Relaxed crystal structures

MgCd4O5 (P3m1), relaxed in r2SCAN+rVV10:
{"group": "P3m1", "cell": {"a": 3.514, "c": 28.526}, "sites": [["Mg", "1a", 0, 0, 0], ["Mg", "1a", 0, 0, 0.1893], ["Cd", "1a", 0, 0, 0.3872], ["Cd", "1a", 0, 0, 0.5942], ["Cd", "1a", 0, 0, 0.8014], ["Cd", "1b", "1/3", "2/3", 0.0942], ["Cd", "1b", "1/3", "2/3", 0.2836], ["Cd", "1b", "1/3", "2/3", 0.4907], ["Cd", "1b", "1/3", "2/3", 0.6978], ["Cd", "1b", "1/3", "2/3", 0.905], ["O", "1a", 0, 0, 0.1213], ["O", "1a", 0, 0, 0.3105], ["O", "1a", 0, 0, 0.5176], ["O", "1a", 0, 0, 0.7247], ["O", "1a", 0, 0, 0.932], ["O", "1b", "1/3", "2/3", 0.017], ["O", "1b", "1/3", "2/3", 0.2063], ["O", "1b", "1/3", "2/3", 0.414], ["O", "1b", "1/3", "2/3", 0.6212], ["O", "1b", "1/3", "2/3", 0.8283]]}

CaCd4O5 (P-6m2), relaxed in r2SCAN+rVV10:
{"group": "P-6m2", "cell": {"a": 3.881, "c": 23.511}, "sites": [["Ca", "2g", 0, 0, 0.3994], ["Cd", "1a", 0, 0, 0], ["Cd", "1d", "1/3", "2/3", 0.5], ["Cd", "2g", 0, 0, 0.1993], ["Cd", "2h", "1/3", "2/3", 0.0997], ["Cd", "2h", "1/3", "2/3", 0.2986], ["O", "1b", 0, 0, 0.5], ["O", "1c", "1/3", "2/3", 0], ["O", "2g", 0, 0, 0.0997], ["O", "2g", 0, 0, 0.2988], ["O", "2h", "1/3", "2/3", 0.1994], ["O", "2h", "1/3", "2/3", 0.3995]]}

SrZn4O5 (P3m1), relaxed in r2SCAN+rVV10:
{"group": "P3m1", "cell": {"a": 3.345, "c": 27.354}, "sites": [["Sr", "1a", 0, 0, 0], ["Sr", "1a", 0, 0, 0.2235], ["Zn", "1a", 0, 0, 0.4276], ["Zn", "1a", 0, 0, 0.612], ["Zn", "1a", 0, 0, 0.7964], ["Zn", "1b", "1/3", "2/3", 0.1118], ["Zn", "1b", "1/3", "2/3", 0.3355], ["Zn", "1b", "1/3", "2/3", 0.5198], ["Zn", "1b", "1/3", "2/3", 0.7042], ["Zn", "1b", "1/3", "2/3", 0.8883], ["O", "1a", 0, 0, 0.1337], ["O", "1a", 0, 0, 0.3558], ["O", "1a", 0, 0, 0.5402], ["O", "1a", 0, 0, 0.7245], ["O", "1a", 0, 0, 0.9102], ["O", "1b", "1/3", "2/3", 0.0408], ["O", "1b", "1/3", "2/3", 0.2643], ["O", "1b", "1/3", "2/3", 0.448], ["O", "1b", "1/3", "2/3", 0.6324], ["O", "1b", "1/3", "2/3", 0.8167]]}

CaZn4O5 (P3m1), relaxed in r2SCAN+rVV10:
{"group": "P3m1", "cell": {"a": 3.319, "c": 26.685}, "sites": [["Ca", "1a", 0, 0, 0], ["Ca", "1a", 0, 0, 0.2145], ["Zn", "1a", 0, 0, 0.4164], ["Zn", "1a", 0, 0, 0.6068], ["Zn", "1a", 0, 0, 0.7971], ["Zn", "1b", "1/3", "2/3", 0.1064], ["Zn", "1b", "1/3", "2/3", 0.3212], ["Zn", "1b", "1/3", "2/3", 0.5117], ["Zn", "1b", "1/3", "2/3", 0.702], ["Zn", "1b", "1/3", "2/3", 0.8919], ["O", "1a", 0, 0, 0.1291], ["O", "1a", 0, 0, 0.3426], ["O", "1a", 0, 0, 0.533], ["O", "1a", 0, 0, 0.7232], ["O", "1a", 0, 0, 0.9146], ["O", "1b", "1/3", "2/3", 0.0334], ["O", "1b", "1/3", "2/3", 0.248], ["O", "1b", "1/3", "2/3", 0.4378], ["O", "1b", "1/3", "2/3", 0.6281], ["O", "1b", "1/3", "2/3", 0.8183]]}

CaZn4O5 (Cmc21), relaxed in r2SCAN+rVV10:
{"group": "Cmc2_1", "cell": {"a": 3.341, "b": 28.939, "c": 5.226}, "sites": [["Ca", "4a", 0, 0.8683, 0], ["Zn", "4a", 0, 0.065, 0.0019], ["Zn", "4a", 0, 0.2626, 0.0035], ["Zn", "4a", 0, 0.4718, -0.0055], ["Zn", "4a", 0, 0.6681, 0.0135], ["O", "4a", 0, 0.8674, 0.4351], ["O", "4a", 0, 0.0573, 0.377], ["O", "4a", 0, 0.2682, 0.3842], ["O", "4a", 0, 0.4634, 0.3726], ["O", "4a", 0, 0.674, 0.3858]]}
